Relaxed structures from a DFT study of the reaction O-H* + AlCl3 → O-AlCl2* + HCl (first ligand exchange) on hydroxylated wurtzite ZnO(0001), with 5.6 bridging OH per nm²

They can include metastable forms and reference structures, such as a clean host or a free molecule. Learned potentials proposed many of the starting structures, and made any amorphous part.

A slab (AlCl2H11O54Zn48), relaxed in r2SCAN+rVV10 with the first 54 atoms held:
116
Lattice="11.174 0 0 -5.587 9.677 0 0 0 27.5" pbc="T T F"
H 0.863 1.576 6
H 6.45 1.576 6
H 0.863 4.802 6
H 6.45 4.802 6
H 0.863 8.027 6
H 6.45 8.027 6
O 0.86 1.577 6.964
O 6.447 1.577 6.964
O 3.672 3.197 6.997
O 9.259 3.197 6.997
O 0.86 4.803 6.964
O 6.447 4.803 6.964
O -1.915 6.423 6.997
O 3.672 6.423 6.997
O 0.86 8.028 6.964
O 6.447 8.029 6.964
O -1.915 9.648 6.997
O 3.672 9.648 6.997
Zn 4.475 1.585 7.592
Zn 10.062 1.585 7.592
Zn 1.898 3.19 7.626
Zn 7.486 3.19 7.626
Zn -1.112 4.81 7.592
Zn 4.475 4.81 7.592
Zn -3.688 6.416 7.626
Zn 1.898 6.416 7.626
Zn -1.112 8.036 7.592
Zn 4.475 8.036 7.592
Zn -3.688 9.642 7.626
Zn 1.898 9.642 7.626
O 4.606 1.587 9.586
O 10.193 1.587 9.586
O 1.752 3.179 9.559
O 7.339 3.179 9.559
O -0.981 4.812 9.586
O 4.606 4.812 9.586
O 1.752 6.405 9.559
O 7.339 6.405 9.559
O -0.981 8.038 9.586
O 4.606 8.038 9.586
O -3.836 9.63 9.559
O 1.752 9.63 9.559
Zn 3.638 3.2 10.166
Zn 9.225 3.2 10.166
Zn -1.949 6.425 10.166
Zn 3.638 6.425 10.166
Zn -1.949 9.651 10.166
Zn 3.638 9.651 10.166
Zn 0.864 1.565 10.272
Zn 6.451 1.565 10.272
Zn 0.864 4.791 10.272
Zn 6.451 4.79 10.272
Zn 0.864 8.016 10.272
Zn 6.451 8.016 10.272
O 3.594 3.193 12.109
O 9.175 3.224 12.145
O -1.997 6.449 12.143
O 3.589 6.421 12.128
O -1.988 9.619 12.128
O 3.588 9.667 12.129
O 0.88 1.538 12.221
O 6.487 1.594 12.216
O 0.863 4.772 12.246
O 6.471 4.777 12.217
O 6.444 8.031 12.217
O 0.904 8.026 12.254
Zn 4.569 1.572 12.654
Zn 10.143 1.603 12.694
Zn -1.055 4.835 12.729
Zn 4.564 4.802 12.679
Zn 4.541 8.048 12.7
Zn -1.011 8.042 12.754
Zn 7.376 0.002 12.945
Zn 1.8 3.137 12.895
Zn 1.79 6.381 12.918
Zn 7.334 6.41 12.901
Zn 7.369 3.188 13.001
Zn -3.79 9.613 12.954
O 4.539 1.579 14.552
O 10.133 1.658 14.625
O 4.517 4.806 14.597
O 4.461 8.066 14.628
O -1.066 4.94 14.691
O -0.942 8.029 14.712
O 1.83 3.073 14.893
O 7.288 6.419 14.871
O -3.766 9.579 14.938
O 7.388 0.048 14.958
O 7.397 3.209 14.997
O 1.787 6.289 14.962
Zn 9.303 0.042 15.339
Zn 3.738 3.17 15.3
Zn 3.729 6.411 15.325
Zn -2.013 6.527 15.279
Zn 3.72 0.007 15.395
Zn -1.872 3.262 15.363
Zn 0.746 4.64 15.377
Zn 0.9 8.032 15.385
Zn 0.71 1.512 15.545
Zn 6.25 4.807 15.586
Zn 6.233 8.025 15.583
Zn 6.179 1.583 15.668
O 10.889 0.023 16.678
O 5.258 3.244 16.683
O -0.243 3.333 16.68
O 5.283 6.445 16.688
O 4.976 0.299 16.881
O 1.009 7.843 17.414
H 10.799 0.056 17.635
H 5.117 3.068 17.618
H -0.342 3.464 17.627
H 5.197 6.447 17.645
Cl -2.07 7.153 17.67
H 1.283 7.004 17.787
Al -0.43 8.708 17.996
Cl -0.385 9.08 20.078

A slab (AlCl2H11O54Zn48), relaxed in r2SCAN+rVV10 with the first 54 atoms held:
116
Lattice="11.174 0 0 -5.587 9.677 0 0 0 27.5" pbc="T T F"
H 0.863 1.576 6
H 6.45 1.576 6
H 0.863 4.802 6
H 6.45 4.801 6
H 0.863 8.027 6
H 6.45 8.027 6
O 0.86 1.577 6.964
O 6.447 1.577 6.964
O 3.672 3.197 6.997
O 9.259 3.197 6.997
O 0.86 4.803 6.964
O 6.447 4.803 6.964
O -1.915 6.423 6.997
O 3.672 6.423 6.997
O 0.86 8.028 6.964
O 6.447 8.029 6.964
O -1.915 9.648 6.997
O 3.672 9.649 6.997
Zn 4.475 1.585 7.592
Zn 10.062 1.585 7.592
Zn 1.898 3.19 7.625
Zn 7.486 3.19 7.625
Zn -1.112 4.81 7.592
Zn 4.475 4.81 7.592
Zn -3.689 6.416 7.625
Zn 1.899 6.416 7.625
Zn -1.112 8.036 7.592
Zn 4.475 8.036 7.592
Zn -3.689 9.642 7.625
Zn 1.898 9.642 7.625
O 4.606 1.587 9.586
O 10.193 1.587 9.586
O 1.751 3.179 9.559
O 7.339 3.179 9.559
O -0.981 4.812 9.586
O 4.606 4.812 9.586
O 1.752 6.405 9.559
O 7.339 6.405 9.559
O -0.981 8.038 9.586
O 4.606 8.038 9.586
O -3.836 9.63 9.559
O 1.751 9.63 9.559
Zn 3.638 3.2 10.166
Zn 9.225 3.2 10.166
Zn -1.949 6.425 10.166
Zn 3.638 6.425 10.166
Zn -1.949 9.651 10.166
Zn 3.638 9.651 10.166
Zn 0.864 1.565 10.272
Zn 6.451 1.565 10.272
Zn 0.864 4.791 10.272
Zn 6.451 4.79 10.272
Zn 0.864 8.016 10.272
Zn 6.451 8.016 10.272
O 3.59 3.173 12.14
O 9.188 3.204 12.129
O -2.027 6.42 12.107
O 3.577 6.417 12.135
O -1.975 9.633 12.113
O 3.604 9.675 12.143
O 0.886 1.549 12.247
O 6.474 1.601 12.234
O 0.896 4.784 12.236
O 6.44 4.792 12.221
O 0.92 8.044 12.227
O 6.436 8.02 12.218
Zn 4.563 1.561 12.715
Zn 10.146 1.608 12.734
Zn -1.032 4.831 12.676
Zn 4.536 4.804 12.717
Zn -1.012 8.01 12.654
Zn 4.532 8.034 12.715
Zn 1.79 3.164 12.938
Zn 7.387 3.218 12.949
Zn 7.339 6.407 12.921
Zn -3.77 9.59 12.91
Zn 1.796 9.674 12.936
Zn 1.774 6.413 12.957
O 4.544 1.497 14.648
O 4.453 4.784 14.647
O -1.031 4.907 14.59
O -0.972 7.936 14.553
O 4.452 8.056 14.646
O 10.158 1.685 14.689
O 7.429 3.274 14.939
O 7.295 6.407 14.892
O -3.713 9.513 14.896
O 7.41 0.088 14.964
O 1.788 3.091 14.993
O 1.732 6.398 14.972
Zn 3.729 3.122 15.338
Zn -1.978 6.461 15.295
Zn 9.326 0.039 15.361
Zn 0.797 1.408 15.396
Zn -1.839 3.32 15.39
Zn 3.657 6.421 15.394
Zn -1.807 9.521 15.399
Zn 6.316 1.678 15.502
Zn 0.726 4.742 15.462
Zn 0.769 8.147 15.479
Zn 6.224 4.821 15.582
Zn 6.23 7.987 15.565
O 10.969 0.034 16.662
O 5.34 3.113 16.675
O 5.253 6.411 16.694
O -0.481 9.208 16.814
O -0.536 3.919 16.878
O -1.43 6.558 17.237
H -1.149 5.645 17.445
H 10.918 0.029 17.622
H 5.253 3 17.626
H -0.246 3.371 17.613
H 5.129 6.419 17.648
Cl 1.553 7.253 18.021
Al -0.569 7.942 17.978
Cl -1.326 8.398 19.9
